Relaxed structures from a DFT study of these cases:
- Mg on Ga's site with added H near the interface of amorphous Al2O3 on amorphous InGaZnO4
- Mg on Ga's site near the interface of amorphous Al2O3 on amorphous InGaZnO4

They can include metastable forms and reference structures, such as a clean host or a free molecule. Learned potentials proposed many of the starting structures, and made any amorphous part.

A periodic cell (Al52Ga19HIn20MgO158Zn20, charge +1, net moment 1 μB), relaxed in r2SCAN:
271
Lattice="11 0 0 0 11 0 0 0 25.6374" pbc="T T T"
O 7.58 9.465 0.248
O 0.259 9.894 0.245
Ga 8.265 3.707 0.28
In 2.547 3.908 0.499
Zn 6.858 0.22 0.615
Zn 3.55 0.489 0.641
O 5.681 7.177 0.671
Ga 5.665 5.266 1.049
O 8.955 5.296 1.009
In 10.935 6.109 1.094
In 3.536 7.482 1.11
O 1.369 7.694 1.119
In 9.409 9.066 1.109
O 5.848 3.169 1.176
O 3.818 5.352 1.326
O 3.337 9.755 1.545
O 3.06 2.15 1.603
O 9.011 2.622 1.585
O 0.356 0.919 1.74
Zn 10.922 2.839 1.665
Zn 1.469 9.621 1.851
O 5.7 0.236 2.223
O 0.866 4.442 2.167
O 9.73 7.458 2.499
Ga 5.784 2.028 2.568
O 8.824 10.409 2.707
O 6.381 5.509 2.821
Zn 8.469 5.754 2.867
O 4.293 7.729 3.123
Ga 10.409 0.229 3.161
Ga 2.846 1.942 3.397
In 4.358 9.895 3.407
Zn 8.783 2.784 3.492
O 0.496 9.681 3.558
O 1.214 6.709 3.752
O 7.096 1.93 3.89
O 4.585 2.613 3.885
Zn 4.95 4.643 3.93
Ga 1.322 4.841 3.941
Ga 10.834 7.903 3.935
O 2.93 0.274 4.112
In 6.105 7.312 4.11
O 9.223 4.499 4.19
O 1.66 2.94 4.323
O 10.023 1.486 4.399
Zn 2.99 7.104 4.538
In 7.58 10.911 4.503
O 3.19 5.138 4.575
O 6.038 9.418 4.625
O 7.974 6.952 4.875
Zn 1.711 10.103 5.122
O 3.145 8.83 5.345
Ga 5.742 2.356 5.495
O 6.131 4.184 5.467
Zn 0.033 2.668 5.589
O 10.651 7.981 5.721
O 0.688 4.707 5.808
In 8.153 5.02 5.854
O 8.937 10.172 5.896
O 5.197 6.778 5.978
O 6.621 0.906 6.189
In 2.682 3.87 6.233
O 4.163 2.334 6.609
In 8.686 8.211 6.553
Zn 0.131 6.328 6.655
In 4.741 8.663 6.699
O 1.032 10.486 6.9
O 1.442 2.346 7.078
O 9.741 2.338 7.163
Zn 2.751 0.832 7.322
Zn 5.606 5.353 7.272
O 9.223 6.272 7.324
In 10.013 0.194 7.36
O 6.842 8.808 7.63
O 7.361 4.348 7.699
O 1.546 7.171 7.718
O 4.18 10.482 7.709
O 3.821 4.669 7.892
Ga 1.033 8.904 7.963
In 6.332 10.937 8.029
In 8.072 2.54 8.491
Ga 4.388 2.847 8.452
O 10.213 8.91 8.486
O 8.342 0.304 8.697
O 6.021 1.947 8.744
In 0.241 3.011 8.697
Zn 2.976 6.432 8.726
O 4.3 7.99 8.768
Zn 8.357 5.539 8.962
O 3.126 1.668 9.226
O 6.05 5.964 9.313
O 10.869 0.994 9.387
O 1.966 9.659 9.394
O 9.472 3.937 9.527
Ga 3.811 9.634 9.546
In 6.385 8.049 9.592
O 1.611 3.987 9.895
Zn 1.624 0.42 9.98
O 5.65 10.098 9.976
Ga 9.881 8.082 10.1
O 8.29 7.135 10.182
O 4.644 3.463 10.318
Ga 4.868 5.262 10.54
O 3.23 6.233 10.638
In 9.296 0.355 10.669
Zn 5.976 1.939 10.707
O 7.935 1.975 10.722
Ga 2.845 2.874 10.852
O 0.239 7.069 10.912
O 9.616 9.438 11.364
O 2.008 1.392 11.555
In 9.216 3.323 11.59
In 1.399 5.307 11.591
O 3.537 9.45 11.62
H 0.454 7.602 11.724
Mg 4.206 7.491 11.933
Zn 7.458 6.488 12.044
O 6.06 8.338 12.015
Zn 5.341 10.276 12.076
O 5.436 5.867 12.181
O 5.27 1.194 12.267
O 10.996 3.822 12.287
O 2.951 4.017 12.364
O 8.055 4.74 12.453
O 10.076 1.095 12.566
Ga 0.903 1.287 12.962
Ga 9.787 8.948 13.164
Ga 2.442 9.237 13.184
O 0.564 8.321 13.256
Zn 4.314 4.764 13.444
O 8.358 7.744 13.374
O 3.115 7.483 13.48
Ga 5.98 1.974 13.733
O 0.92 5.606 13.688
O 7.828 2.246 13.839
Ga 6.706 8.461 13.826
O 1.559 10.776 13.808
O 5.862 3.782 14.016
O 6.366 10.242 14.045
Al 0.106 4.089 14.094
Al 7.716 4.109 14.075
O 0.881 2.49 14.304
Al 0.806 7.087 14.554
O 9.564 10.001 14.636
In 9.311 1.098 14.781
O 9.449 4.004 14.819
O 7.407 5.605 15.066
O 3.23 9.361 15.051
O 4.095 5.75 15.246
O 5.73 7.647 15.246
Al 3.638 7.597 15.273
O 5.322 1.446 15.405
O 10.297 7.293 15.482
Al 1.988 10.489 15.557
Al 6.216 10.938 15.669
O 3.06 3.446 15.759
Al 5.774 5.776 15.842
O 1.995 6.889 15.815
Al 8.743 6.499 15.88
Al 1.394 2.554 16.046
O 0.675 4.303 16.036
Al 2.44 5.113 16.031
Al 9.89 8.993 16.112
O 7.845 0.356 16.228
O 2.233 1.034 16.268
O 8.24 8.209 16.332
O 0.559 9.676 16.311
O 10.498 1.941 16.433
Al 4.59 2.807 16.374
Al 9.793 3.65 16.642
O 5.703 4.166 16.756
O 5.592 9.762 16.801
Al 6.573 8.229 16.945
O 8.056 2.908 17.204
O 8.947 5.248 17.167
O 3.97 7.709 17.266
O 6.586 6.414 17.414
Al 7.259 4.447 17.575
O 2.777 10.224 17.7
Al 7.888 1.242 17.753
O 2.513 5.24 17.816
Al 4.224 9.344 17.822
O 4.277 1.999 17.9
O 1.526 2.611 18.02
Al 1.043 9.633 18.024
Al 2.642 1.097 18.108
Al 2.726 6.918 18.272
O 10.163 9.133 18.42
O 10.32 3.569 18.465
O 6.481 0.601 18.623
Al 10.878 1.833 18.619
Al 1.161 4.333 18.612
O 1.368 7.998 18.552
O 9.314 0.872 18.73
O 6.796 8.544 18.716
O 0.858 0.233 18.791
O 0.128 5.787 18.905
Al 9.445 5.082 19.207
Al 7.21 6.823 19.16
Al 10.692 7.488 19.214
O 7.483 4.798 19.311
Al 5.112 1.577 19.434
O 8.959 6.884 19.367
O 4.569 9.382 19.614
Al 9.474 10.333 19.587
Al 6.39 10.019 19.767
O 3.325 0.952 19.861
O 3.454 6.774 19.896
O 1.873 4.253 20.312
O 0.434 1.935 20.418
O 5.983 2.852 20.424
O 5.949 6.427 20.358
O 8.003 10.225 20.487
Al 0.977 0.213 20.675
Al 4.837 7.802 20.726
O 5.558 0.402 20.848
Al 6.146 4.66 20.775
O 2.099 9.787 20.823
O 9.761 4.703 20.93
Al 3.772 10.544 20.9
Al 2.952 5.495 20.992
O 0.127 7.5 20.97
O 10.468 10.32 21.012
O 6.191 8.826 21.444
Al 1.3 3.006 21.454
O 4.355 4.599 21.615
Al 6.577 1.694 21.79
Al 0.028 5.754 21.814
Al 1.705 8.23 21.771
O 3.608 8.206 22.015
O 1.786 6.307 22.072
Al 7.596 9.638 22.107
O 8.252 2.338 22.209
O 7.178 4.864 22.289
Al 8.844 4.173 22.371
O 0.984 0.483 22.486
O 2.685 2.46 22.482
O 0.45 3.993 22.622
O 3.856 10.932 22.72
Al 10.603 10.243 22.831
Al 4.124 3.395 22.907
O 9.058 9.072 22.949
O 6.983 0.116 22.985
O 5.599 2.436 23.096
O 9.766 5.961 23.063
Al 2.453 0.85 23.284
O 0.774 8.874 23.252
O 5.011 6.412 23.622
Al 4.141 7.885 23.65
Al 6.571 5.75 23.711
Al 5.338 10.806 23.695
Al 8.675 1.688 23.83
Al 9.254 7.47 23.761
O 9.985 0.51 24.145
O 9.3 3.522 24.16
O 7.563 7.16 24.203
O 5.359 9.112 24.245
Al 0.088 3.892 24.318
O 4.037 3.473 24.677
O 2.809 8.016 24.758
O 2.121 0.509 24.938
Al 5.69 2.635 25
Al 1.033 8.395 25.007
O 7.478 1.932 25.136
O 6.659 4.577 25.083
O 5.166 0.804 25.16
O 1 5.112 25.177
O 10.257 7.667 25.208
Al 6.547 8.213 25.22
O 0.544 2.546 25.354
Al 0.422 0.717 25.506

A periodic cell (Al52Ga19HIn20MgO158Zn20, charge +2), relaxed in r2SCAN:
271
Lattice="11 0 0 0 11 0 0 0 25.6374" pbc="T T T"
Ga 8.258 3.708 0.243
O 0.255 9.884 0.247
O 7.574 9.45 0.259
In 2.552 3.905 0.491
Zn 6.839 0.196 0.615
Zn 3.534 0.488 0.633
O 5.676 7.171 0.675
Ga 5.661 5.257 1.047
O 8.949 5.287 1.015
In 10.937 6.105 1.083
In 3.53 7.477 1.112
O 1.366 7.688 1.124
In 9.408 9.06 1.108
O 5.842 3.167 1.178
O 3.815 5.346 1.336
O 3.337 9.756 1.55
O 3.045 2.146 1.605
O 9.025 2.688 1.598
O 0.333 0.912 1.731
Zn 10.95 2.833 1.66
Zn 1.467 9.618 1.846
O 5.717 0.23 2.245
O 0.855 4.451 2.179
O 9.736 7.447 2.504
Ga 5.796 2.027 2.57
O 8.822 10.406 2.712
O 6.383 5.509 2.822
Zn 8.468 5.76 2.869
O 4.29 7.727 3.13
Ga 10.408 0.222 3.165
Ga 2.854 1.942 3.402
In 4.36 9.9 3.404
Zn 8.792 2.785 3.505
O 0.499 9.68 3.561
O 1.238 6.72 3.775
O 7.108 1.936 3.892
O 4.593 2.613 3.884
Zn 4.956 4.638 3.924
Ga 1.323 4.846 3.946
Ga 10.842 7.901 3.935
O 2.937 0.276 4.122
In 6.108 7.313 4.107
O 9.225 4.506 4.186
O 1.673 2.947 4.332
O 10.039 1.499 4.392
In 7.571 10.905 4.498
O 3.198 5.136 4.572
Zn 3.017 7.094 4.564
O 6.031 9.412 4.636
O 7.97 6.951 4.885
Zn 1.712 10.104 5.12
O 3.144 8.827 5.347
Ga 5.739 2.352 5.497
O 6.133 4.184 5.475
Zn 0.046 2.663 5.597
O 10.646 7.974 5.722
O 0.691 4.712 5.812
In 8.163 5.022 5.854
O 8.945 10.176 5.89
O 5.17 6.779 5.966
O 6.611 0.895 6.181
In 2.683 3.874 6.239
O 4.16 2.335 6.609
In 8.69 8.218 6.56
Zn 0.134 6.33 6.667
In 4.753 8.672 6.7
O 1.042 10.487 6.9
O 1.441 2.349 7.084
O 9.743 2.344 7.16
Zn 2.752 0.833 7.325
Zn 5.6 5.357 7.263
O 9.223 6.27 7.332
In 10.019 0.196 7.362
O 6.845 8.807 7.628
O 7.362 4.353 7.693
O 1.556 7.177 7.715
O 4.185 10.482 7.714
O 3.825 4.673 7.891
Ga 1.04 8.909 7.972
In 6.337 10.942 8.032
In 8.078 2.541 8.497
Ga 4.389 2.851 8.453
O 10.219 8.912 8.486
O 8.345 0.305 8.692
O 6.026 1.954 8.735
In 0.239 3.019 8.707
Zn 2.978 6.438 8.731
O 4.313 7.992 8.772
Zn 8.339 5.542 8.969
O 3.125 1.674 9.22
O 6.07 5.958 9.313
O 10.87 0.996 9.382
O 1.974 9.663 9.4
O 9.461 3.94 9.531
In 6.394 8.053 9.597
Ga 3.817 9.634 9.558
O 1.613 3.999 9.891
Zn 1.625 0.426 9.981
O 5.658 10.105 9.983
Ga 9.89 8.088 10.106
O 8.299 7.139 10.18
O 4.649 3.463 10.316
Ga 4.88 5.261 10.543
O 3.247 6.236 10.635
In 9.299 0.352 10.67
Zn 5.976 1.935 10.701
O 7.934 1.969 10.719
Ga 2.845 2.886 10.856
O 0.254 7.08 10.913
O 9.622 9.44 11.37
O 2.005 1.403 11.55
In 9.214 3.311 11.602
In 1.397 5.313 11.595
O 3.551 9.451 11.624
H 0.458 7.607 11.733
Mg 4.212 7.492 11.93
O 6.069 8.329 12.006
Zn 7.465 6.495 12.051
Zn 5.354 10.275 12.095
O 5.446 5.869 12.186
O 5.267 1.194 12.26
O 10.994 3.829 12.286
O 2.95 4.03 12.36
O 8.059 4.746 12.447
O 10.076 1.104 12.562
Ga 0.905 1.293 12.962
Ga 9.793 8.958 13.176
Ga 2.438 9.236 13.183
O 0.568 8.324 13.263
Zn 4.307 4.771 13.447
O 8.362 7.75 13.371
O 3.127 7.485 13.479
Ga 5.975 1.981 13.725
O 0.909 5.617 13.686
O 7.825 2.253 13.828
Ga 6.714 8.456 13.839
O 1.563 10.779 13.8
O 5.863 3.792 13.999
O 6.352 10.238 14.03
Al 0.107 4.094 14.097
Al 7.72 4.118 14.073
O 0.889 2.497 14.299
Al 0.791 7.09 14.568
O 9.561 10.004 14.65
In 9.303 1.1 14.784
O 9.447 4.002 14.815
O 3.23 9.36 15.043
O 7.406 5.613 15.059
O 4.094 5.75 15.245
O 5.724 7.648 15.243
Al 3.639 7.596 15.277
O 5.314 1.45 15.391
O 10.29 7.297 15.498
Al 1.988 10.493 15.552
Al 6.202 10.94 15.661
O 3.059 3.449 15.756
Al 5.774 5.776 15.841
O 1.995 6.89 15.811
Al 8.735 6.505 15.89
Al 1.394 2.556 16.043
O 0.674 4.306 16.031
Al 2.438 5.115 16.033
Al 9.886 8.999 16.141
O 7.829 0.36 16.218
O 2.235 1.037 16.262
O 8.226 8.214 16.327
O 0.567 9.674 16.302
O 10.497 1.942 16.422
Al 4.583 2.805 16.374
Al 9.79 3.647 16.639
O 5.705 4.161 16.742
O 5.585 9.763 16.794
Al 6.564 8.23 16.946
O 8.054 2.903 17.201
O 8.94 5.244 17.166
O 3.969 7.71 17.267
O 6.581 6.413 17.411
Al 7.254 4.439 17.575
Al 7.881 1.238 17.75
O 2.78 10.226 17.692
O 2.514 5.24 17.816
Al 4.224 9.345 17.826
O 4.276 1.998 17.898
O 1.523 2.611 18.016
Al 1.049 9.632 18.014
Al 2.642 1.097 18.105
Al 2.727 6.917 18.278
O 10.155 9.13 18.389
O 10.316 3.565 18.461
O 6.476 0.598 18.624
Al 10.876 1.83 18.618
Al 1.162 4.332 18.612
O 1.37 8.001 18.553
O 9.312 0.865 18.718
O 6.786 8.542 18.717
O 0.858 0.229 18.785
O 0.125 5.786 18.887
Al 9.442 5.085 19.192
Al 7.204 6.82 19.158
Al 10.695 7.487 19.217
O 7.476 4.798 19.309
Al 5.108 1.576 19.435
O 8.956 6.886 19.352
O 4.566 9.383 19.617
Al 9.472 10.325 19.573
Al 6.387 10.021 19.768
O 3.326 0.949 19.86
O 3.454 6.77 19.902
O 1.871 4.254 20.315
O 0.433 1.93 20.413
O 5.976 2.855 20.425
O 5.95 6.43 20.366
O 8.004 10.218 20.481
Al 0.974 0.206 20.67
Al 4.835 7.803 20.727
Al 6.148 4.661 20.775
O 2.098 9.782 20.824
O 5.561 0.404 20.854
O 9.757 4.722 20.918
Al 3.768 10.541 20.901
Al 2.949 5.495 21.006
O 0.121 7.497 20.962
O 10.465 10.315 21.001
Al 1.293 3.004 21.451
O 6.186 8.831 21.451
O 4.359 4.604 21.629
Al 6.577 1.701 21.783
Al 0.032 5.775 21.801
Al 1.692 8.21 21.759
O 3.606 8.2 22.016
O 1.792 6.295 22.094
Al 7.599 9.639 22.103
O 8.253 2.34 22.206
O 7.183 4.861 22.288
Al 8.859 4.175 22.367
O 0.977 0.476 22.483
O 2.676 2.46 22.486
O 0.417 3.975 22.612
O 3.855 10.931 22.721
Al 10.601 10.233 22.82
Al 4.122 3.387 22.906
O 9.056 9.069 22.949
O 7 0.122 22.994
O 5.598 2.425 23.101
O 9.767 5.956 23.06
Al 2.446 0.844 23.279
O 0.769 8.865 23.251
O 5.016 6.42 23.646
Al 6.575 5.746 23.705
Al 4.136 7.893 23.651
Al 5.342 10.809 23.689
Al 8.655 1.66 23.818
Al 9.256 7.467 23.753
O 9.979 0.5 24.144
O 9.292 3.519 24.166
O 7.568 7.152 24.207
O 5.36 9.115 24.246
Al 0.083 3.88 24.312
O 4.039 3.468 24.679
O 2.809 8.019 24.767
O 2.111 0.501 24.934
Al 5.685 2.625 25.002
Al 1.032 8.391 25.002
O 6.655 4.577 25.083
O 5.165 0.796 25.167
O 7.482 1.928 25.15
O 0.999 5.098 25.178
O 10.254 7.655 25.21
Al 6.543 8.205 25.215
O 0.539 2.538 25.353
Al 0.409 0.707 25.493

A periodic cell (Al52Ga19HIn20MgO158Zn20, charge +2), relaxed in r2SCAN:
271
Lattice="11 0 0 0 11 0 0 0 25.6374" pbc="T T T"
O 7.579 9.483 0.227
O 0.275 9.917 0.25
Ga 8.287 3.761 0.317
In 2.574 3.946 0.493
O 5.69 7.187 0.649
Zn 6.95 0.26 0.655
Zn 3.553 0.518 0.659
Ga 5.693 5.305 1.083
O 8.962 5.331 1.112
In 3.564 7.498 1.089
O 1.38 7.711 1.14
In 9.411 9.076 1.065
O 5.87 3.228 1.178
In 10.942 6.138 1.163
O 3.839 5.375 1.33
O 3.115 2.191 1.62
O 9.08 2.651 1.593
Zn 10.981 2.894 1.632
O 3.357 9.791 1.581
O 0.431 0.977 1.748
Zn 1.479 9.632 1.835
O 0.932 4.465 2.184
O 5.845 0.27 2.34
O 8.819 10.594 2.471
Ga 5.799 2.1 2.563
O 9.663 7.539 2.562
O 6.394 5.55 2.876
Zn 8.456 5.815 2.974
Ga 10.393 0.295 3.085
O 4.294 7.68 3.108
Ga 2.862 1.992 3.405
Zn 8.84 2.86 3.484
O 0.424 9.723 3.501
In 4.311 9.853 3.464
O 7.152 2.073 3.835
O 1.073 6.708 3.757
O 4.604 2.661 3.899
Zn 4.997 4.668 3.964
Ga 1.355 4.858 3.963
Ga 10.766 7.985 3.989
O 2.958 0.334 4.131
In 7.399 10.892 4.115
O 9.37 4.514 4.252
Zn 2.891 7.113 4.322
In 6.032 7.3 4.314
O 1.676 2.976 4.362
O 10.104 1.456 4.486
O 6.053 9.363 4.455
O 3.222 5.168 4.58
O 7.939 6.847 4.998
Zn 1.655 10.191 5.003
O 2.989 8.821 5.19
Ga 5.755 2.373 5.482
O 6.174 4.196 5.549
O 8.776 10.014 5.474
Zn 0.111 2.908 5.619
O 10.703 8.119 5.813
O 0.848 4.827 5.883
O 6.643 0.862 5.958
In 8.303 4.939 5.955
O 5.075 6.809 6.17
In 2.789 3.917 6.3
In 9.766 0.51 6.465
O 4.177 2.258 6.614
In 8.684 8.183 6.572
Zn 0.312 6.458 6.698
O 0.827 10.73 6.676
O 9.734 2.593 7.042
In 3.868 8.241 7.01
Zn 2.735 0.813 7.151
O 1.516 2.428 7.158
Zn 5.711 5.342 7.315
O 9.44 6.243 7.36
O 4.22 10.313 7.385
O 1.754 7.581 7.598
Ga 0.785 9.206 7.743
In 6.403 10.729 7.65
O 7.447 4.413 7.808
O 7.039 8.703 7.758
O 3.977 4.472 7.979
O 8.456 0.381 8.146
In 8.066 2.516 8.512
Ga 4.435 2.566 8.531
O 10.123 9.03 8.589
O 6.095 1.776 8.68
In 0.238 2.951 8.747
Zn 8.636 5.459 9.004
O 3.356 1.072 9.167
O 4.179 8.238 9.209
O 1.962 9.727 9.153
O 5.814 5.997 9.339
Ga 3.954 10.161 9.304
O 10.956 1.09 9.624
O 9.453 3.757 9.648
Zn 2.108 7.624 9.588
In 6.349 8.009 9.613
Ga 4.232 5.174 9.747
O 5.851 10.261 9.813
O 1.679 3.793 9.977
In 9.347 10.912 9.989
Zn 1.631 0.367 10.11
O 8.348 7.054 10.139
Ga 9.987 7.934 10.104
O 4.467 3.388 10.281
O 0.422 6.89 10.392
Zn 6.146 1.095 10.583
O 8.059 1.486 10.618
O 3.057 6.237 10.678
Ga 2.893 2.887 11.139
O 9.755 9.369 11.318
O 3.797 9.733 11.444
In 1.159 5.235 11.495
Mg 4.074 7.662 11.569
O 2.438 9.16 11.623
O 2.172 1.301 11.704
In 9.151 2.882 11.704
Zn 7.747 6.447 11.946
O 6.001 7.669 11.966
O 5.194 1.413 12.248
O 10.883 3.745 12.282
O 8.083 4.647 12.347
O 2.815 4.143 12.473
O 10.096 1.092 12.783
Zn 4.689 10.703 12.852
Ga 0.914 1.279 13.033
Ga 9.728 9.046 13.149
H 2.785 6.553 13.318
O 8.315 7.848 13.285
O 3.303 7.366 13.415
Ga 2.029 9.102 13.436
O 0.408 8.238 13.521
Ga 5.986 2.217 13.664
O 7.812 2.328 13.74
O 0.779 5.629 13.656
Ga 6.568 8.322 13.667
Zn 3.914 4.309 13.916
O 5.832 4.021 13.991
Al 7.819 4.201 14.027
O 6.125 10.12 13.996
O 1.532 10.807 13.974
Al 0.102 4.043 14.051
O 1.039 2.562 14.303
Al 0.54 6.944 14.746
O 9.521 10.002 14.679
In 9.311 1.116 14.786
O 9.476 3.906 14.831
O 7.492 5.67 15.01
O 3.163 9.265 14.981
O 5.677 7.609 15.206
O 5.306 1.485 15.286
O 4.077 5.737 15.376
Al 3.681 7.549 15.37
Al 6.163 10.939 15.608
O 3.134 3.475 15.728
Al 5.827 5.679 15.737
O 1.974 6.863 15.727
Al 2.025 10.479 15.715
O 10.169 7.236 15.758
Al 1.384 2.547 16.065
O 0.71 4.317 16.065
Al 2.415 5.125 16.134
O 7.775 0.376 16.155
Al 8.562 6.557 16.161
Al 9.839 9.016 16.164
O 2.316 1.079 16.292
O 10.548 1.927 16.421
Al 4.614 2.757 16.419
O 8.15 8.335 16.366
O 0.533 9.673 16.355
Al 9.799 3.608 16.664
O 5.756 4.111 16.725
O 5.499 9.783 16.743
Al 6.482 8.25 16.914
O 8.07 2.814 17.22
O 8.904 5.144 17.204
O 6.683 6.414 17.306
O 3.955 7.707 17.297
Al 7.268 4.322 17.625
O 2.752 10.188 17.61
Al 7.876 1.155 17.751
O 4.308 1.974 17.929
O 2.522 5.249 17.88
Al 4.215 9.348 17.877
O 1.547 2.629 18.03
Al 1.006 9.608 18.071
Al 2.64 1.105 18.152
Al 2.746 6.914 18.375
O 10.315 3.53 18.484
O 10.171 9.123 18.464
O 6.471 0.535 18.625
Al 10.884 1.815 18.646
O 1.381 7.983 18.573
O 9.328 0.812 18.698
Al 1.142 4.336 18.664
O 6.679 8.513 18.693
O 0.9 0.24 18.795
O 0.099 5.775 18.852
Al 7.18 6.807 19.14
Al 9.439 5.075 19.202
O 7.448 4.769 19.321
O 8.924 6.875 19.285
Al 10.688 7.46 19.253
Al 5.129 1.532 19.482
O 4.528 9.371 19.644
Al 9.467 10.309 19.624
Al 6.367 9.978 19.807
O 3.345 0.907 19.869
O 3.456 6.76 19.974
O 5.938 6.405 20.345
O 0.448 1.938 20.424
O 6.002 2.818 20.447
O 1.857 4.268 20.354
O 7.991 10.175 20.489
Al 0.971 0.219 20.708
Al 6.145 4.64 20.799
Al 4.839 7.776 20.775
O 2.061 9.782 20.829
O 5.569 0.371 20.873
O 9.761 4.744 20.924
O 0.101 7.501 20.979
O 10.446 10.377 21.045
Al 3.749 10.495 20.958
Al 2.94 5.489 21.082
O 6.199 8.8 21.444
Al 1.279 3.015 21.487
O 4.37 4.576 21.629
Al 6.608 1.677 21.828
Al 0.042 5.813 21.811
Al 1.656 8.198 21.774
O 3.602 8.28 22.019
Al 7.592 9.631 22.133
O 8.276 2.358 22.25
O 1.808 6.304 22.162
O 7.187 4.871 22.299
Al 8.879 4.222 22.392
O 0.991 0.498 22.512
O 2.679 2.479 22.501
O 0.4 3.988 22.634
O 3.862 10.961 22.754
Al 4.139 3.38 22.921
Al 10.601 10.259 22.858
O 6.979 0.112 22.994
O 9.062 9.093 22.977
O 5.61 2.414 23.122
O 9.768 5.963 23.078
Al 2.457 0.873 23.306
O 0.763 8.883 23.27
O 5.02 6.454 23.564
Al 4.135 7.921 23.646
Al 6.573 5.773 23.71
Al 5.345 10.841 23.74
Al 9.266 7.48 23.766
Al 8.72 1.748 23.876
O 10.004 0.542 24.18
O 9.31 3.562 24.216
O 7.569 7.183 24.193
Al 0.097 3.939 24.339
O 5.354 9.136 24.251
O 4.06 3.487 24.686
O 2.817 8.044 24.773
O 2.141 0.527 24.96
Al 5.715 2.657 25.02
Al 1.037 8.401 25.013
O 6.686 4.619 25.096
O 5.198 0.822 25.225
O 7.502 1.96 25.171
O 0.994 5.153 25.217
O 10.263 7.669 25.227
Al 6.551 8.235 25.21
O 0.589 2.578 25.343
Al 0.442 0.744 25.509
